Relaxed structures: P4/mmm FePt(001) on F-43m ZnTe(100)

5 cells of FePt(001) on 2 of ZnTe(100), with [2-10] along [001]; the film is strained by −0.2% and −0.2% in the plane and +0.2% along its normal. The learned potential PET-MAD placed the film on the substrate, for up to three pairs of terminations. DFT then relaxed up to 6 Å on each side of the interface, with the rest of the substrate held and the rest of the film rigid, and the same atoms of each slab alone.

The interface (20 Fe, 20 Pt, 12 Te and 12 Zn atoms), relaxed in r2SCAN+rVV10:
64
Lattice="4.303 4.303 0 -4.303 4.303 0 0 0 43.2" pbc="T T F"
Zn -0.003 0.005 6.59
Te 0.002 2.439 6.638
Te 0.004 6.177 6.634
Zn -2.15 2.154 8.229
Zn -2.147 6.455 8.227
Te -2.165 4.304 9.765
Te 2.165 4.303 9.765
Zn 0 0 11.29
Zn 0 4.303 11.29
Te 0 2.151 12.811
Te 0 6.455 12.811
Zn -2.151 2.151 14.332
Zn 2.151 2.151 14.332
Te -2.151 4.303 15.854
Te 2.151 4.303 15.854
Zn 0 0 17.375
Zn 0 4.303 17.375
Te -0.196 2.193 18.943
Te 0.302 6.413 18.878
Zn -2.07 6.431 19.693
Te -2.554 4.373 21.419
Te 2.472 4.055 21.723
Zn -0.576 2.461 21.759
Zn 0.015 5.285 22.051
Fe 0.086 0.792 23.617
Fe 0.878 3.28 23.733
Fe 1.871 5.928 23.709
Fe -1.581 4.073 23.751
Fe -0.826 6.895 23.759
Pt 0.089 5.062 25.523
Pt -2.497 5.9 25.519
Pt 0.943 7.639 25.502
Pt -0.768 2.451 25.599
Pt 2.662 4.198 25.581
Fe 0.107 0.719 27.418
Fe 0.958 3.333 27.412
Fe -1.637 4.192 27.409
Fe 1.785 5.922 27.422
Fe -0.773 6.765 27.408
Pt -0.772 2.462 29.276
Pt 2.67 4.183 29.276
Pt 0.088 5.044 29.276
Pt -2.494 5.904 29.276
Pt 0.949 7.626 29.276
Fe 0.088 0.741 31.134
Fe 0.949 3.323 31.134
Fe -1.633 4.183 31.134
Fe 1.81 5.904 31.134
Fe -0.772 6.765 31.134
Pt -0.772 2.462 32.993
Pt 2.67 4.183 32.993
Pt 0.088 5.044 32.993
Pt -2.494 5.904 32.993
Pt 0.949 7.626 32.993
Fe 0.088 0.741 34.852
Fe 0.949 3.323 34.852
Fe -1.633 4.183 34.852
Fe 1.81 5.904 34.852
Fe -0.772 6.765 34.852
Pt -0.772 2.462 36.711
Pt 2.67 4.183 36.711
Pt 0.088 5.044 36.711
Pt -2.494 5.904 36.711
Pt 0.949 7.626 36.711

The strained slab of P4/mmm FePt(001) alone (20 Fe and 20 Pt atoms), relaxed in r2SCAN+rVV10:
40
Lattice="4.303 4.303 0 -4.303 4.303 0 0 0 26.88" pbc="T T F"
Fe 0.171 0.311 6.961
Fe 1.031 2.893 6.961
Fe -1.551 3.754 6.961
Fe 1.892 5.475 6.961
Fe -0.69 6.335 6.961
Pt -0.69 2.033 8.781
Pt 2.752 3.754 8.781
Pt 0.17 4.614 8.781
Pt -2.412 5.475 8.781
Pt 1.031 7.196 8.781
Fe 0.17 0.311 10.655
Fe 1.031 2.893 10.655
Fe -1.551 3.754 10.655
Fe 1.892 5.475 10.655
Fe -0.69 6.335 10.655
Pt -0.69 2.033 12.511
Pt 2.752 3.754 12.511
Pt 0.17 4.614 12.511
Pt -2.412 5.475 12.511
Pt 1.031 7.196 12.511
Fe 0.17 0.311 14.369
Fe 1.031 2.893 14.369
Fe -1.551 3.754 14.369
Fe 1.891 5.475 14.369
Fe -0.69 6.336 14.369
Pt -0.69 2.033 16.228
Pt 2.752 3.754 16.228
Pt 0.17 4.614 16.228
Pt -2.412 5.475 16.228
Pt 1.031 7.196 16.228
Fe 0.17 0.311 18.087
Fe 1.031 2.893 18.087
Fe -1.551 3.754 18.087
Fe 1.891 5.475 18.087
Fe -0.69 6.336 18.087
Pt -0.69 2.033 19.946
Pt 2.752 3.754 19.946
Pt 0.17 4.614 19.946
Pt -2.412 5.475 19.946
Pt 1.031 7.196 19.946

The interface (20 Fe, 20 Pt, 12 Te and 12 Zn atoms), relaxed in r2SCAN+rVV10:
64
Lattice="4.303 4.303 0 -4.303 4.303 0 0 0 46.08" pbc="T T F"
Te 0.006 6.438 6.878
Zn -1.569 6.461 8.805
Zn 1.576 6.464 8.81
Te -2.152 4.312 10.201
Te 2.153 4.307 10.199
Zn 0 0.021 11.739
Zn 0.001 4.281 11.737
Te 0 2.151 13.251
Te 0 6.455 13.251
Zn -2.151 2.151 14.772
Zn 2.151 2.151 14.772
Te -2.151 4.303 16.293
Te 2.151 4.303 16.293
Zn 0 0 17.815
Zn 0 4.303 17.815
Te 0 2.151 19.336
Te 0 6.455 19.336
Zn 2.105 2.104 20.853
Zn -2.112 2.197 20.857
Te 2.171 4.296 22.332
Te -2.127 4.309 22.433
Zn -0.061 7.783 23.913
Zn 0.213 5.122 23.993
Te -0.061 2.154 24.422
Fe 1.751 3.111 26.105
Fe -0.957 4.014 26.143
Fe 2.343 5.65 26.102
Fe -0.08 6.508 26.089
Fe -3.486 4.67 26.159
Pt 3.352 3.935 27.942
Pt -1.81 5.658 27.946
Pt -0.087 2.213 27.977
Pt -2.664 3.071 27.977
Pt 0.775 4.798 27.97
Fe 1.644 3.082 29.825
Fe -0.959 3.942 29.828
Fe -3.517 4.793 29.827
Fe 2.503 5.641 29.83
Fe -0.093 6.521 29.822
Pt -0.083 2.215 31.684
Pt -2.665 3.075 31.684
Pt 3.36 3.936 31.684
Pt 0.778 4.797 31.684
Pt -1.804 5.657 31.684
Fe 1.638 3.075 33.543
Fe -0.943 3.936 33.543
Fe -3.525 4.797 33.543
Fe 2.499 5.657 33.543
Fe -0.083 6.518 33.543
Pt -0.083 2.215 35.402
Pt -2.665 3.075 35.402
Pt 3.36 3.936 35.402
Pt 0.778 4.797 35.402
Pt -1.804 5.657 35.402
Fe 1.638 3.075 37.261
Fe -0.943 3.936 37.261
Fe -3.525 4.797 37.261
Fe 2.499 5.657 37.261
Fe -0.083 6.518 37.261
Pt -0.083 2.215 39.12
Pt -2.665 3.075 39.12
Pt 3.36 3.936 39.12
Pt 0.778 4.797 39.12
Pt -1.804 5.657 39.12

The interface (20 Fe, 20 Pt, 12 Te and 12 Zn atoms), relaxed in r2SCAN+rVV10:
64
Lattice="4.303 4.303 0 -4.303 4.303 0 0 0 46.08" pbc="T T F"
Te 0.006 6.438 6.9
Zn -1.569 6.461 8.827
Zn 1.576 6.464 8.832
Te -2.152 4.312 10.223
Te 2.153 4.307 10.221
Zn 0 0.021 11.761
Zn 0.001 4.281 11.758
Te 0 2.151 13.273
Te 0 6.455 13.273
Zn -2.151 2.151 14.794
Zn 2.151 2.151 14.794
Te -2.151 4.303 16.315
Te 2.151 4.303 16.315
Zn 0 0 17.837
Zn 0 4.303 17.837
Te 0 2.151 19.358
Te 0 6.455 19.358
Zn 2.113 2.118 20.874
Zn -2.118 2.183 20.881
Te -2.084 4.311 22.438
Te 2.209 4.292 22.395
Zn 0.056 7.846 23.978
Zn 0.273 5.089 24.109
Te -0.071 2.176 24.428
Pt 1.656 3.099 26.196
Pt -0.973 3.963 26.197
Pt -3.517 4.773 26.236
Pt 2.454 5.645 26.191
Pt -0.099 6.528 26.151
Fe -0.1 2.231 28.024
Fe -2.677 3.038 28.014
Fe 3.357 3.942 28.013
Fe 0.745 4.793 28.011
Fe -1.801 5.698 28.01
Pt 1.626 3.08 29.869
Pt -0.957 3.941 29.864
Pt -3.535 4.801 29.858
Pt 2.488 5.659 29.87
Pt -0.094 6.521 29.877
Fe -0.094 2.218 31.725
Fe -2.676 3.079 31.725
Fe 3.349 3.939 31.725
Fe 0.767 4.8 31.725
Fe -1.815 5.661 31.725
Pt 1.627 3.079 33.584
Pt -0.954 3.939 33.584
Pt -3.536 4.8 33.584
Pt 2.488 5.661 33.584
Pt -0.094 6.521 33.584
Fe -0.094 2.218 35.442
Fe -2.676 3.079 35.442
Fe 3.349 3.939 35.442
Fe 0.767 4.8 35.442
Fe -1.815 5.661 35.442
Pt 1.627 3.079 37.301
Pt -0.954 3.939 37.301
Pt -3.536 4.8 37.301
Pt 2.488 5.661 37.301
Pt -0.094 6.521 37.301
Fe -0.094 2.218 39.16
Fe -2.676 3.079 39.16
Fe 3.349 3.939 39.16
Fe 0.767 4.8 39.16
Fe -1.815 5.661 39.16

The strained slab of P4/mmm FePt(001) alone (20 Fe and 20 Pt atoms), relaxed in r2SCAN+rVV10:
40
Lattice="4.303 4.303 0 -4.303 4.303 0 0 0 26.88" pbc="T T F"
Pt 1.643 3.074 7.005
Pt -0.939 3.934 7.005
Pt -3.521 4.795 7.005
Pt 2.503 5.656 7.005
Pt -0.078 6.516 7.005
Fe -0.078 2.213 8.774
Fe -2.66 3.074 8.774
Fe 3.364 3.934 8.774
Fe 0.782 4.795 8.774
Fe -1.799 5.656 8.774
Pt 1.643 3.074 10.663
Pt -0.939 3.934 10.663
Pt -3.521 4.795 10.663
Pt 2.504 5.655 10.663
Pt -0.078 6.516 10.663
Fe -0.078 2.213 12.511
Fe -2.66 3.074 12.511
Fe 3.364 3.934 12.511
Fe 0.782 4.795 12.511
Fe -1.799 5.655 12.511
Pt 1.643 3.074 14.369
Pt -0.939 3.934 14.369
Pt -3.52 4.795 14.369
Pt 2.504 5.655 14.369
Pt -0.078 6.516 14.369
Fe -0.078 2.213 16.228
Fe -2.66 3.074 16.228
Fe 3.364 3.934 16.228
Fe 0.782 4.795 16.228
Fe -1.799 5.655 16.228
Pt 1.643 3.074 18.087
Pt -0.939 3.934 18.087
Pt -3.52 4.795 18.087
Pt 2.504 5.655 18.087
Pt -0.078 6.516 18.087
Fe -0.078 2.213 19.946
Fe -2.66 3.074 19.946
Fe 3.364 3.934 19.946
Fe 0.782 4.795 19.946
Fe -1.799 5.655 19.946
